Relaxed point defects in In3Te2Se2 (C2/m)

Each is one defect in a periodic cell, named by the atoms that it adds and removes. Nearby atoms may have rearranged, and its site needn't be the most stable one. Unless it was free, the lattice is the bulk crystal's, which may come from another functional.

One Te vacancy (In24Se16Te15), relaxed in r2SCAN+rVV10:
55
Lattice="-13.4633 0 0.0238 -12.5028 8.1894 -7.0296 -12.5028 -8.1894 -7.0296" pbc="T T T"
Se -33.733 0 -13.198
In -24.907 0 -12.538
In -28.864 0 -12.334
Te -30.592 -2.074 -11.31
Te -30.592 2.074 -11.31
Te -27.083 0 -9.86
Te -27.166 -4.118 -9.782
Te -20.589 -1.991 -9.753
Te -20.589 1.991 -9.753
Te -27.166 4.118 -9.782
In -28.913 -2.05 -8.798
In -28.913 2.05 -8.798
In -22.299 -4.131 -8.722
In -22.299 4.131 -8.722
In -22.256 0 -8.5
Se -17.349 -4.108 -7.877
Se -17.27 0 -7.875
Se -17.349 4.108 -7.877
Se -24.1 -6.093 -7.83
Se -24.121 -2.02 -7.831
Se -24.121 2.02 -7.831
Se -24.1 6.093 -7.83
In -19.197 -6.106 -7.072
In -19.142 -1.989 -7.1
In -19.142 1.989 -7.1
In -19.197 6.106 -7.072
In -26.008 -4.146 -7.04
In -26.007 0 -7.038
In -26.008 4.146 -7.04
Se -14.369 -2.046 -6.297
Se -14.369 2.046 -6.297
Se -14.42 -6.106 -6.241
Se -21.076 -4.026 -6.236
Se -21.076 4.026 -6.236
Se -14.42 6.106 -6.241
Se -21.042 0 -6.13
In -22.8 -5.996 -5.441
In -22.8 5.996 -5.441
In -16.263 -4.122 -5.348
In -9.52 -2.067 -5.32
In -9.52 2.067 -5.32
In -16.263 4.122 -5.348
In -16.142 0 -5.22
Te -18.01 -2.035 -4.351
Te -18.01 2.035 -4.351
Te -11.317 -4.232 -4.345
Te -11.314 0 -4.331
Te -11.317 4.232 -4.345
Te -7.98 -2.053 -2.72
Te -14.635 0 -2.701
Te -7.98 2.053 -2.72
In -16.419 -2.004 -1.733
In -9.795 0 -1.707
In -16.419 2.004 -1.733
Se -4.875 0 -0.823
